Relaxed point defects in Al3PS5Cu2Mg (P-4)

Each is one defect in a periodic cell, named by the atoms that it adds and removes. Nearby atoms may have rearranged, and its site needn't be the most stable one. Unless it was free, the lattice is the bulk crystal's, which may come from another functional.

S in place of one Mg atom (Al24Cu16Mg7P8S41, charge -3, atomic moments summing to 0.7 μB), loosely relaxed in r2SCAN:
96
Lattice="7.6007 7.6007 0 -7.6007 7.6007 0 0 0 16.1218" pbc="T T T"
Al -5.669 5.683 0.044
Al -1.894 9.533 0.001
S 3.827 9.495 1.232
P 0.025 1.896 1.34
S -3.757 5.699 1.294
S 3.841 5.703 1.271
S -3.785 9.505 1.262
P 0.08 9.481 1.323
P 0.024 5.712 1.35
P -0.033 13.309 1.367
Cu -3.729 3.769 2.568
Cu -3.729 7.619 2.587
Cu 3.806 7.612 2.586
Cu -3.795 11.402 2.583
Al 0.015 3.799 2.731
Al 0.039 7.607 2.74
Al 0.047 11.384 2.726
Al -7.59 7.609 2.756
S -5.625 7.603 3.902
S 5.681 7.652 3.941
S -1.893 11.341 3.913
S 1.992 11.362 3.907
S -1.884 3.77 3.976
S 1.928 3.823 3.951
S -1.863 7.634 3.983
S 1.936 7.597 3.985
Al -5.645 5.679 5.158
Cu -1.878 13.278 5.221
Al -1.814 1.888 5.323
Cu 1.819 1.902 5.302
Cu -1.809 5.695 5.292
Al 1.918 5.695 5.26
Al -1.852 9.523 5.287
Cu 1.899 9.508 5.369
S 0.132 13.304 6.301
S -3.801 5.705 6.48
S 3.764 5.72 6.507
S -3.75 9.534 6.496
S -0.048 1.792 6.603
S 0.103 5.695 6.593
S 3.897 9.448 6.599
S -0.053 9.635 6.627
Mg 0.051 3.683 8.016
Mg -3.941 7.623 8.015
Mg 0.059 7.665 8.027
Mg 3.755 11.415 8.014
Mg -3.705 11.44 8.073
Mg -0.176 11.773 8.11
Mg 4.133 7.56 8.253
S 6.232 6.486 8.722
S -1.918 7.487 9.423
S 1.934 3.781 9.543
S -1.896 3.906 9.514
S -5.796 7.722 9.48
S 1.961 7.716 9.524
S 1.85 11.435 9.514
S -1.935 11.116 9.69
Al -1.887 13.196 10.74
Al -1.884 5.742 10.801
Cu -5.69 5.839 10.765
Cu 1.959 5.757 10.815
S 5.119 7.876 10.814
Al -5.656 9.47 10.778
Al 1.87 9.592 10.808
Cu -1.911 9.225 10.898
Cu -1.939 2.39 11.169
S 3.809 5.412 12.146
S -3.763 5.732 12.085
S -0.008 5.703 12.092
S 0.012 9.498 12.14
S 0.012 13.229 12.111
S 0.144 1.991 12.194
S -3.817 9.454 12.152
S 3.573 9.816 12.291
Al 3.968 7.573 12.918
Al 0.018 15.178 13.274
Al -3.785 7.582 13.366
Al 0.065 7.591 13.359
Cu 0.028 3.87 13.515
Cu 0.006 11.395 13.502
Cu -3.823 4.046 13.626
Cu -3.821 11.26 13.558
P 2.052 7.554 14.599
P 5.694 7.625 14.619
P -5.692 7.555 14.733
P -1.863 7.619 14.731
S -1.878 3.825 14.816
S -1.894 11.378 14.818
S 1.906 3.802 14.85
S 1.876 11.442 14.863
Al 5.673 5.701 16.034
Al 1.993 9.476 16.009
Al -1.907 1.911 16.057
Al -1.906 5.691 16.102
Al 1.98 5.704 16.079
Al -5.653 9.507 16.082

S in place of one Al atom (Al23Cu16Mg8P8S41, charge +1, atomic moments summing to 1.5 μB), loosely relaxed in r2SCAN:
96
Lattice="7.6007 7.6007 0 -7.6007 7.6007 0 0 0 16.1218" pbc="T T T"
Al -1.922 9.53 0.019
Al 1.928 13.27 0.018
P 0.023 1.971 1.223
P -0.017 5.628 1.224
S -3.799 5.672 1.314
S 3.829 5.686 1.306
S -3.797 9.529 1.314
S 3.777 9.514 1.305
P 0.029 9.461 1.377
P -0.022 13.341 1.377
S -0.005 3.799 2.346
Cu -3.799 7.601 2.596
Cu 3.802 7.601 2.6
Cu -3.74 11.424 2.7
Al 0.002 11.401 2.738
Cu 3.744 11.375 2.699
Al 0.004 0.067 2.77
Al 0.002 7.533 2.77
S 1.921 7.534 3.971
S -5.676 7.602 3.984
S -1.92 7.6 3.983
S 5.684 7.666 3.97
S -1.863 11.406 4.015
S 1.866 11.397 4.015
S -2.195 3.829 4.154
S 2.198 3.771 4.153
Al 1.962 5.677 5.306
Al -1.871 9.495 5.259
Cu 1.851 9.455 5.303
Al 5.643 9.522 5.306
Cu -1.85 13.347 5.304
Al 1.875 13.307 5.26
Cu 1.92 1.926 5.358
Cu -1.915 5.677 5.354
S -0.084 1.912 6.576
S -3.88 5.708 6.566
S 0.087 5.689 6.575
S 3.819 5.723 6.584
S -3.715 9.49 6.568
S -0.062 9.499 6.589
S 3.784 9.476 6.582
S 0.064 13.303 6.589
Mg -0.003 0.012 8.066
Mg 0.002 3.801 8.09
Mg -3.8 7.599 8.079
Mg 0.005 7.587 8.066
Mg 3.802 7.6 8.103
Mg -3.778 11.409 8.076
Mg 0.002 11.401 8.093
Mg 3.784 11.391 8.075
S -1.91 3.843 9.579
S 1.914 3.756 9.578
S -1.896 7.532 9.551
S 5.712 7.543 9.566
S -5.703 7.668 9.551
S 1.891 7.657 9.565
S -1.892 11.438 9.599
S 1.898 11.362 9.597
Cu -5.711 5.732 10.832
Cu 1.898 5.713 10.833
Cu -1.884 9.465 10.834
Cu 5.705 9.487 10.833
Al 1.902 1.901 10.859
Al -1.898 5.699 10.859
Al 1.891 9.497 10.863
Al -1.888 13.304 10.864
S 0.02 1.924 12.141
S -3.787 5.681 12.123
S -0.017 5.676 12.141
S 3.822 5.679 12.125
S -3.809 9.518 12.122
S 3.78 9.52 12.125
S -0.013 13.285 12.15
S 0.018 9.517 12.152
Al -3.8 7.6 13.332
Al 3.802 7.6 13.331
Al 0.004 0.008 13.362
Al -0.001 7.592 13.363
Cu 0.001 3.8 13.512
Cu -3.748 11.399 13.486
Cu 0.001 11.402 13.515
Cu 3.754 11.401 13.486
P -5.684 7.574 14.735
P -1.914 7.628 14.733
P 1.915 7.58 14.728
P 5.69 7.619 14.727
S -1.934 3.789 14.764
S 1.938 3.812 14.762
S -1.886 11.387 14.836
S 1.891 11.413 14.835
Al -2.022 5.657 16.03
Al -5.573 9.546 16.029
Al 2.017 5.65 16.067
Al 5.671 5.678 16.092
Al 1.935 9.522 16.091
Al 5.59 9.549 16.066

P in place of one Cu atom (Al24Cu15Mg8P9S40, charge +2), loosely relaxed in r2SCAN:
96
Lattice="7.6007 7.6007 0 -7.6007 7.6007 0 0 0 16.1218" pbc="T T T"
Al -1.925 5.765 0.028
Al -5.674 9.441 0.021
Al 1.953 9.548 -0.001
Al -1.938 9.561 0.047
Al 1.939 13.242 0.045
Al 1.911 5.761 0.074
Al 5.692 9.443 0.073
S -3.771 5.675 1.308
S 3.792 5.676 1.306
S -3.83 9.529 1.307
S 3.811 9.525 1.305
P 0.031 1.895 1.393
P -0.027 5.702 1.399
P 0.028 9.52 1.371
P -0.027 13.287 1.369
Cu -3.8 7.602 2.604
Cu 3.8 7.601 2.606
Cu -3.789 3.799 2.655
Cu 3.792 3.802 2.659
Al -0.001 3.797 2.786
Al 0.002 7.628 2.769
Al 0.002 11.404 2.776
Al 0.002 15.175 2.77
S -1.91 3.788 3.997
S 1.909 3.813 3.996
S -5.675 7.573 3.976
S -1.922 7.629 3.974
S 1.924 7.584 3.978
S 5.679 7.615 3.977
S -1.917 11.388 3.985
S 1.922 11.412 3.985
Al -1.895 1.897 5.263
Cu 1.861 1.883 5.3
Cu -1.861 5.719 5.3
Al 1.898 5.702 5.264
Al -1.9 9.51 5.262
Cu 1.882 9.497 5.303
Cu -1.878 13.305 5.302
Al 1.902 13.29 5.261
S -3.829 5.682 6.524
S 3.758 5.693 6.536
S -3.771 9.515 6.524
S 3.846 9.507 6.536
S -0.066 1.902 6.582
S 0.067 5.697 6.582
S -0.061 9.512 6.564
S 0.064 13.287 6.564
Mg 3.778 3.801 8.049
Mg -3.795 7.598 7.985
Mg 0.005 7.613 8.038
Mg 3.799 7.599 8.015
Mg -0.002 15.186 8.037
Mg -3.777 3.797 8.051
Mg 0.001 3.799 8.071
Mg 0.001 11.399 8.068
S 5.692 7.526 9.533
S -5.68 7.618 9.515
S -1.913 7.577 9.523
S 1.908 7.666 9.54
S 1.886 3.745 9.616
S -1.884 3.845 9.618
S -1.92 11.444 9.562
S 1.921 11.354 9.563
Cu -5.695 5.699 10.822
Cu 1.909 5.739 10.823
Al -1.945 5.751 10.803
Al -5.657 9.439 10.802
Cu 5.684 9.447 10.82
Cu -1.904 9.501 10.824
Al 1.901 9.508 10.84
Al -1.9 13.29 10.839
S 0.004 1.685 12.076
S -3.773 5.692 12.134
S 3.818 5.686 12.131
S -0.004 5.902 12.093
S -3.827 9.509 12.132
S 3.782 9.513 12.134
S 0.013 9.589 12.123
S -0.011 13.205 12.12
Al -3.802 7.601 13.363
Al 3.804 7.599 13.353
Al 0 7.759 13.419
Al 0.002 15.042 13.409
Cu -3.775 3.803 13.497
P -0.005 3.807 13.498
Cu 3.777 3.798 13.497
Cu 0 11.399 13.572
P 1.917 7.609 14.748
P 5.692 7.595 14.748
S -1.89 3.785 14.816
S 1.888 3.826 14.81
P -5.691 7.541 14.753
P -1.914 7.66 14.754
S -1.945 11.39 14.814
S 1.946 11.412 14.814
Al 5.648 5.656 16.12

P in place of one Cu atom (Al24Cu15Mg8P9S40, charge +1, atomic moments summing to 0.5 μB), loosely relaxed in r2SCAN:
96
Lattice="7.6007 7.6007 0 -7.6007 7.6007 0 0 0 16.1218" pbc="T T T"
Al -1.949 5.729 0.037
Al -1.922 9.524 0.022
Al 1.931 13.225 0.027
Al 1.943 5.706 0.077
Al -5.64 9.393 0.063
Al 5.672 9.421 0.088
S -3.803 5.685 1.325
S 3.829 5.689 1.323
S -3.784 9.486 1.333
S 3.781 9.497 1.313
P 0.029 1.879 1.405
P -0.022 5.686 1.39
P 0.03 9.49 1.37
P -0.024 13.274 1.372
Cu -3.797 7.584 2.639
Cu 3.804 7.596 2.624
Cu -3.802 11.395 2.631
Cu 3.801 11.392 2.631
Al 0.004 3.789 2.781
Al 0.003 7.599 2.766
Al 0.003 11.384 2.759
Al -0.002 15.163 2.772
S -1.914 3.771 3.984
S 1.917 3.809 3.991
S -5.685 7.562 3.987
S -1.911 7.61 3.992
S 1.921 7.572 3.984
S 5.682 7.603 3.989
S -1.912 11.376 3.977
S 1.916 11.404 3.983
Al -1.893 1.892 5.26
Cu 1.85 1.883 5.295
Cu -1.863 5.688 5.302
Al 1.896 5.692 5.268
Al -1.895 9.502 5.259
Cu 1.87 9.489 5.298
Cu -1.869 13.284 5.303
Al 1.894 13.279 5.262
S -3.837 5.681 6.518
S 3.764 5.686 6.53
S -3.774 9.525 6.503
S 3.841 9.507 6.517
S -0.069 1.899 6.582
S 0.064 5.685 6.582
S -0.062 9.515 6.568
S 0.063 13.285 6.575
Mg -3.851 7.614 7.968
Mg -0.01 7.608 8.04
Mg 3.818 7.603 8.004
Mg 3.8 11.393 8.04
Mg -0.002 3.794 8.084
Mg -3.802 11.395 8.051
Mg 0.001 11.398 8.083
Mg -0.008 15.19 8.055
S 5.689 7.542 9.541
S -5.7 7.647 9.531
S -1.964 7.605 9.464
S 1.921 7.705 9.494
S 1.907 3.744 9.58
S -1.915 3.849 9.575
S 1.914 11.371 9.573
S -1.91 11.455 9.574
Al -1.965 5.769 10.747
Cu 1.966 5.754 10.734
Cu -5.703 5.721 10.829
Al 5.706 5.707 10.85
Al -5.702 9.474 10.843
Cu -1.903 9.493 10.821
Al 1.906 9.513 10.84
Cu 5.727 9.469 10.832
S -0.018 5.923 11.889
S 0.021 1.86 12.119
S -3.772 5.687 12.122
S 3.812 5.675 12.124
S -3.823 9.507 12.132
S 3.791 9.504 12.124
S 0.018 9.583 12.116
S -0.016 13.27 12.136
Al -0.008 7.672 13.331
Al -3.802 7.595 13.357
Al 3.798 7.591 13.352
Al 0.003 15.174 13.365
Cu -3.791 11.388 13.493
Cu 0.005 11.415 13.534
Cu 3.798 11.393 13.472
P 0.012 4.233 13.906
P -5.693 7.53 14.747
P -1.899 7.617 14.731
P 1.895 7.555 14.725
P 5.694 7.592 14.739
S -1.917 11.373 14.816
S 1.93 11.387 14.811
S 2.017 3.75 14.949
S -1.989 3.76 14.915
Al 1.94 9.505 16.095
Al -1.938 13.249 16.104

P in place of one Mg atom (Al24Cu16Mg7P9S40, charge +1), relaxed in r2SCAN:
96
Lattice="7.6007 7.6007 0 -7.6007 7.6007 0 0 0 16.1218" pbc="T T T"
Al -1.937 1.947 0.02
Al 1.934 5.655 0.019
Al -1.932 9.545 0.02
Al 1.938 13.255 0.021
S -3.787 5.691 1.31
S 3.81 5.687 1.308
S -3.809 9.512 1.307
S 3.79 9.51 1.311
P 0.024 1.913 1.367
P -0.025 5.698 1.369
P 0.029 9.501 1.366
P -0.024 13.286 1.368
Cu -3.801 3.8 2.626
Cu 3.799 3.799 2.627
Cu -3.794 7.603 2.605
Cu 3.793 7.598 2.604
Al 0.003 3.805 2.75
Al -7.599 7.6 2.721
Al -0.001 7.601 2.744
Al -0.003 11.393 2.748
S -1.91 3.784 3.991
S 1.914 3.815 3.995
S -5.686 7.593 3.967
S -1.916 7.616 3.986
S 1.915 7.578 3.986
S 5.686 7.606 3.964
S -1.915 11.38 3.991
S 1.91 11.409 3.988
Al -5.692 5.707 5.214
Al 5.687 9.487 5.218
Cu 1.882 1.903 5.3
Cu -1.888 5.705 5.306
Al 1.884 5.701 5.261
Al -1.887 9.496 5.259
Cu 1.882 9.491 5.305
Cu -1.892 13.294 5.291
S -3.866 5.696 6.533
S 3.753 5.691 6.541
S -3.754 9.509 6.54
S 3.86 9.507 6.533
S 0.033 13.28 6.531
S -0.041 1.898 6.555
S 0.052 5.682 6.583
S -0.056 9.511 6.582
Mg -3.814 7.598 8.016
Mg 3.818 7.604 8.014
Mg -3.801 3.802 8.05
Mg 0.003 3.805 8.099
P -7.592 7.594 8.091
Mg 0.003 7.597 8.059
Mg -3.798 11.4 8.06
Mg 0.001 11.392 8.09
S -1.926 7.545 9.528
S 1.933 7.66 9.528
S 1.909 3.742 9.584
S -1.91 3.851 9.577
S -5.737 7.647 9.583
S 5.758 7.566 9.564
S 1.909 11.355 9.576
S -1.903 11.464 9.581
Cu -5.699 5.71 10.837
Cu 1.895 5.722 10.819
Cu -1.894 9.483 10.819
Cu 5.699 9.498 10.837
Al 1.882 1.931 10.914
Al -1.901 5.719 10.856
Al 1.903 9.488 10.855
Al -1.872 13.277 10.906
S -3.786 5.689 12.123
S -0.018 5.688 12.125
S 3.823 5.695 12.116
S -3.814 9.512 12.124
S 0.02 9.515 12.124
S 3.789 9.512 12.122
S 0.002 1.919 12.16
S 0.003 13.283 12.159
Al -7.598 7.601 13.401
Al -3.795 7.6 13.369
Al 0.001 7.602 13.37
Al 3.798 7.602 13.369
Cu -3.801 3.8 13.498
Cu -0.004 3.815 13.525
Cu 3.802 3.803 13.498
Cu 0.004 11.387 13.526
P -1.901 7.627 14.747
P 1.903 7.572 14.747
S -1.914 3.791 14.812
S 1.911 3.812 14.807
P -5.686 7.578 14.752
P 5.689 7.625 14.751
S -1.909 11.39 14.81
S 1.913 11.41 14.813
Al -1.944 5.668 16.099
Al 5.654 5.664 16.101
Al -5.652 9.539 16.101
Al 1.949 9.532 16.097

Cu in place of one S atom (Al24Cu17Mg8P8S39, charge +1), relaxed in r2SCAN:
96
Lattice="7.6007 7.6007 0 -7.6007 7.6007 0 0 0 16.1218" pbc="T T T"
Al -1.916 1.945 0.007
Al -5.561 9.533 0.001
Al -1.983 9.549 0.01
S -3.789 5.678 1.266
S 3.811 5.69 1.271
P 0.012 9.513 1.345
S 3.794 9.516 1.292
P 0.065 1.907 1.357
P -0.023 5.696 1.355
P -0.026 13.29 1.356
Cu -3.768 9.472 1.691
Cu -3.803 3.803 2.611
Cu 3.799 7.6 2.583
Al -0.011 3.799 2.731
Al 0.022 7.609 2.708
Al 7.587 7.602 2.715
Al 0.019 11.396 2.728
Cu 3.798 4.081 2.818
Cu -3.804 7.266 2.832
S -1.912 3.781 3.972
S 1.895 3.801 3.999
S -5.709 7.594 3.993
S -1.901 7.64 3.965
S 1.92 7.582 3.962
S 5.684 7.621 3.96
S -1.902 11.364 3.975
S 1.914 11.417 3.977
Al -1.901 1.9 5.251
Cu 1.864 1.896 5.336
Cu -1.896 5.705 5.285
Al 1.881 5.715 5.264
Cu 5.705 5.704 5.285
Al -1.894 9.503 5.29
Cu 1.879 9.496 5.293
Al 1.877 13.283 5.272
S -3.853 5.693 6.527
S 3.748 5.694 6.525
S -3.76 9.509 6.539
S 3.84 9.51 6.524
S -0.075 1.908 6.575
S 0.041 5.698 6.56
S -0.054 9.509 6.574
S 0.037 13.287 6.564
Mg -3.803 7.594 8.042
Mg 3.803 7.605 8.029
Mg -3.798 3.797 8.06
Mg -0.004 3.805 8.082
Mg 3.799 3.81 8.071
Mg 0.001 7.599 8.061
Mg 7.595 7.597 8.055
Mg 0.001 11.402 8.093
S -1.906 7.537 9.535
S 5.694 7.539 9.535
S -5.701 7.664 9.533
S 1.91 7.666 9.53
S -1.905 3.848 9.578
S 1.9 3.767 9.577
S 1.908 11.361 9.578
S -1.904 11.453 9.583
Al 1.898 1.9 10.847
Cu -5.709 5.73 10.826
Cu 1.888 5.734 10.828
Cu -1.901 9.478 10.818
Cu 5.704 9.478 10.821
Al -1.9 5.707 10.857
Al 5.703 5.714 10.861
Al 1.903 9.497 10.851
S 0.019 1.925 12.129
S -3.786 5.681 12.123
S -0.02 5.693 12.146
S 3.815 5.687 12.123
S -3.819 9.517 12.117
S 0.015 9.529 12.124
S 3.786 9.52 12.123
S -0.015 13.292 12.147
Al -3.797 7.598 13.335
Al 3.802 7.604 13.343
Al 0.007 0.02 13.369
Al 0 7.622 13.363
Cu -3.799 3.801 13.497
Cu 0.01 3.802 13.514
Cu 3.8 3.804 13.488
Cu -0.001 11.404 13.513
P -5.672 7.591 14.743
P -1.916 7.632 14.739
P 1.908 7.576 14.733
P 5.697 7.635 14.736
S -1.902 3.788 14.801
S 1.925 3.793 14.816
S -1.916 11.389 14.805
S 1.909 11.416 14.803
Al -1.925 5.671 16.066
Al 1.92 5.655 16.108
Al 5.672 5.674 16.067
Al 1.946 9.532 16.076
Al 1.917 13.266 16.109

Cu in place of one S atom (Al24Cu17Mg8P8S39, charge -1), loosely relaxed in r2SCAN:
96
Lattice="7.6007 7.6007 0 -7.6007 7.6007 0 0 0 16.1218" pbc="T T T"
Al -5.662 5.671 0.006
Al -1.896 5.723 0.058
Al 1.896 5.712 0.077
Al 5.613 9.57 0.062
S -3.825 9.532 1.25
S -3.797 5.693 1.308
S 3.84 5.665 1.257
S 3.741 9.449 1.323
P -0.061 9.584 1.266
P -0.033 13.332 1.336
P 0.003 1.958 1.373
P 0.006 5.837 1.508
Cu -3.855 7.628 2.544
Cu 3.783 3.811 2.644
Cu 3.839 11.359 2.58
Al -7.562 7.629 2.717
Al -0.018 11.417 2.697
Al 0.02 3.854 2.783
Al -0.011 7.899 2.933
Cu 3.97 6.472 3.367
Cu 2.109 7.693 3.917
S 1.911 11.469 3.922
S 1.921 3.662 4.003
S -1.911 3.783 3.999
S -5.672 7.57 3.968
S -2.048 7.636 3.967
S 5.81 7.6 4.033
S -1.915 11.367 3.98
Cu 0.996 9.541 4.701
Al 2.276 5.665 5.086
Al -5.673 5.699 5.248
Cu 1.805 1.808 5.343
Cu -1.759 5.735 5.317
Al -1.987 9.477 5.262
Al 5.672 9.498 5.273
Cu -1.845 13.259 5.328
S 0.276 5.733 6.434
S -3.79 5.653 6.511
S 3.771 9.434 6.453
S -0.109 1.926 6.614
S -3.832 9.467 6.572
S -0.191 9.548 6.629
S 0.125 13.295 6.603
S 3.905 5.551 6.702
Mg 0.051 3.897 7.999
Mg -3.79 7.539 8.025
Mg 0.045 7.558 7.973
Mg 3.83 7.574 7.995
Mg 3.818 11.314 7.988
Mg 0.006 0.016 8.066
Mg 0.004 11.431 8.126
Mg -3.764 11.287 8.174
S -1.876 3.856 9.526
S -1.866 7.524 9.499
S 5.701 7.552 9.547
S -5.682 7.667 9.544
S 1.922 7.679 9.51
S 1.889 3.767 9.606
S 1.947 11.357 9.569
S -1.864 11.427 9.666
Cu -1.897 1.904 10.817
Cu -5.704 5.721 10.822
Al -1.894 5.704 10.828
Cu 1.878 5.764 10.819
Al 1.911 9.495 10.845
Al 1.889 1.9 10.863
Al 5.699 5.729 10.874
Cu -1.895 9.42 10.851
S 0.014 1.936 12.143
S -3.774 5.693 12.107
S -0.03 5.695 12.132
S 3.802 5.721 12.117
S -3.827 9.524 12.137
S 0.035 9.519 12.134
S 3.788 9.533 12.129
S -0.014 13.309 12.143
Al -0.008 0.024 13.38
Al -3.8 7.596 13.355
Al 0.001 7.609 13.376
Al 3.788 7.62 13.37
Cu -3.765 3.827 13.51
Cu -0.025 3.821 13.528
Cu 3.737 3.835 13.491
Cu 0.013 11.409 13.513
P -5.696 7.598 14.738
P -1.912 7.63 14.734
P 5.685 7.673 14.74
S -1.935 11.439 14.735
S 1.871 3.866 14.838
P 1.897 7.595 14.751
S 1.923 11.431 14.797
S -1.902 3.838 14.873
Al 5.668 5.695 16.05
Al 1.906 1.966 16.089
Al -1.969 9.594 16.056
Al 1.925 9.559 16.109

Cu in place of one S atom (Al24Cu17Mg8P8S39, charge -3, atomic moments summing to 0.7 μB), loosely relaxed in r2SCAN:
96
Lattice="7.6007 7.6007 0 -7.6007 7.6007 0 0 0 16.1218" pbc="T T T"
Al -1.947 1.957 0.036
Al -1.902 13.274 0.003
Al -1.865 5.699 0.053
Al 1.885 5.686 0.107
Al 1.905 13.228 0.056
P -0.101 9.546 1.211
S -3.787 5.68 1.285
S 3.833 5.654 1.281
S -3.84 9.515 1.251
S 3.77 9.517 1.295
P -0.002 1.924 1.389
P -0.019 13.219 1.429
P -0.003 5.826 1.509
Cu 4.117 7.578 2.429
Cu -3.896 7.597 2.55
Cu -3.752 3.809 2.632
Cu 3.714 3.785 2.623
Al 0 15.177 2.724
Al 0.034 3.851 2.772
Al -0.056 11.21 2.852
Al -0.012 7.952 2.974
Cu 2.161 7.672 3.818
S -2.086 7.552 3.939
S 1.907 3.739 4.033
S -1.889 3.772 4.008
S -5.698 7.59 3.989
S 5.739 7.601 4.009
S -2.027 11.469 3.983
S 1.964 11.476 3.977
Cu 0.835 9.54 4.596
Al 2.054 5.795 5.139
Al -1.702 9.48 5.082
Al -1.88 1.89 5.272
Al -5.678 5.709 5.251
Cu -1.83 5.714 5.334
Cu 5.708 5.712 5.369
Cu -5.652 9.458 5.368
S -3.639 9.477 6.496
S 3.864 9.465 6.515
S -0.031 1.897 6.595
S -3.827 5.669 6.563
S 0.134 5.676 6.568
S 0.094 13.288 6.6
S 3.814 5.6 6.665
S -0.087 9.528 6.728
Mg 0.033 7.547 8.04
Mg -3.76 7.609 7.984
Mg 3.829 7.578 7.993
Mg 3.824 11.333 8.018
Mg 0.028 3.819 8.057
Mg -7.589 7.599 8.053
Mg -3.746 11.292 8.074
Mg 0.014 11.426 8.141
S -1.89 7.518 9.542
S -5.665 7.657 9.527
S 1.94 7.651 9.545
S 1.926 3.728 9.594
S -1.888 3.83 9.583
S 5.709 7.54 9.552
S 1.95 11.346 9.605
S -1.885 11.427 9.657
Cu -5.703 5.725 10.822
Cu 1.899 5.712 10.819
Cu 5.708 9.472 10.845
Al -1.904 5.695 10.856
Al 5.694 5.717 10.876
Cu -1.894 9.432 10.86
Al -5.699 9.474 10.863
Al 1.918 9.473 10.864
S -3.788 5.67 12.127
S -0.018 5.68 12.127
S 3.81 5.703 12.137
S 0.038 9.503 12.145
S -0.016 13.297 12.14
S 0.028 1.909 12.152
S -3.831 9.488 12.151
S 3.791 9.505 12.155
Al -3.812 7.565 13.388
Al -0.001 7.589 13.395
Al 3.802 7.596 13.405
Al 7.588 7.597 13.402
Cu -3.783 3.8 13.528
Cu -0.005 3.808 13.523
Cu 3.721 3.801 13.493
Cu 0.001 11.398 13.522
P -1.918 7.613 14.734
S -1.954 11.441 14.73
S -1.893 3.83 14.84
P -5.713 7.558 14.767
P 1.899 7.562 14.764
P 5.696 7.635 14.774
S 1.911 11.408 14.806
S 1.874 3.841 14.851
Al -1.99 9.589 16.032
Al 1.894 1.94 16.106
Al 1.878 9.525 16.114

Cu in place of one S atom (Al24Cu17Mg8P8S39, charge -2, atomic moments summing to 0.4 μB), loosely relaxed in r2SCAN:
96
Lattice="7.6007 7.6007 0 -7.6007 7.6007 0 0 0 16.1218" pbc="T T T"
Al 1.913 13.258 0.032
Al -1.889 5.711 0.054
Al 1.879 5.706 0.086
Al 5.605 9.566 0.057
P -0.073 9.574 1.21
S -3.798 5.688 1.293
S 3.827 5.696 1.251
S -3.836 9.541 1.253
S 3.733 9.468 1.31
P -0.008 1.94 1.368
P -0.03 13.262 1.396
P -0.008 5.837 1.506
Cu -3.878 7.618 2.536
Cu -3.759 3.77 2.586
Cu 3.721 3.848 2.637
Al -7.567 7.606 2.715
Al 0.01 3.849 2.767
Al -0.054 11.283 2.798
Al -0.038 7.97 2.948
Cu 3.962 6.431 3.416
S -2.073 7.584 3.947
Cu 2.102 7.717 3.905
S 1.942 11.482 3.94
S 1.887 3.658 4.011
S -1.909 3.782 3.996
S -5.68 7.579 3.976
S 5.802 7.625 4.028
S -2.001 11.459 3.982
Cu 0.847 9.576 4.609
Al 2.267 5.679 5.074
Al -1.81 9.493 5.139
Al -5.666 5.703 5.245
Al -1.893 1.907 5.277
Cu -1.775 5.718 5.316
Cu 5.707 5.71 5.367
Cu -5.714 9.412 5.373
S 0.26 5.738 6.438
S -3.795 5.661 6.53
S 3.822 9.445 6.478
S -3.702 9.474 6.512
S -0.059 1.932 6.61
S 0.117 13.301 6.597
S 3.864 5.567 6.742
S -0.13 9.556 6.682
Mg 0.062 3.901 7.995
Mg -3.767 7.581 7.987
Mg 0.054 7.562 7.981
Mg 3.837 7.589 8.008
Mg 3.826 11.324 7.993
Mg 0.017 0.019 8.052
Mg -3.745 11.257 8.14
Mg 0.017 11.443 8.133
S -1.864 3.855 9.531
S -1.867 7.524 9.502
S 5.717 7.552 9.55
S -5.663 7.668 9.526
S 1.929 7.672 9.525
S 1.908 3.754 9.597
S 1.958 11.362 9.585
S -1.863 11.426 9.664
Cu -1.895 1.904 10.818
Cu -5.704 5.734 10.82
Al -1.894 5.706 10.827
Cu 1.88 5.744 10.817
Al 1.914 9.492 10.849
Al 5.699 5.726 10.869
Cu -1.896 9.417 10.851
Al -5.707 9.492 10.856
S 0.019 1.932 12.14
S -3.775 5.686 12.104
S -0.029 5.693 12.13
S 3.805 5.717 12.118
S -3.83 9.507 12.139
S 0.034 9.517 12.134
S 3.791 9.523 12.134
S -0.015 13.314 12.139
Al -0.007 0.023 13.387
Al -3.81 7.58 13.365
Al -0.005 7.608 13.38
Al 3.792 7.61 13.382
Cu -3.775 3.819 13.509
Cu -0.024 3.818 13.526
Cu 3.729 3.826 13.485
Cu 0.006 11.412 13.513
P -1.922 7.627 14.731
P 1.893 7.584 14.746
S -1.945 11.449 14.727
S 1.87 3.862 14.836
P -5.704 7.588 14.752
P 5.691 7.655 14.75
S 1.917 11.437 14.788
S -1.908 3.828 14.857
Al -1.983 9.599 16.042
Al 1.898 1.964 16.095
Al 1.914 9.557 16.093
Al -1.916 13.282 16.088
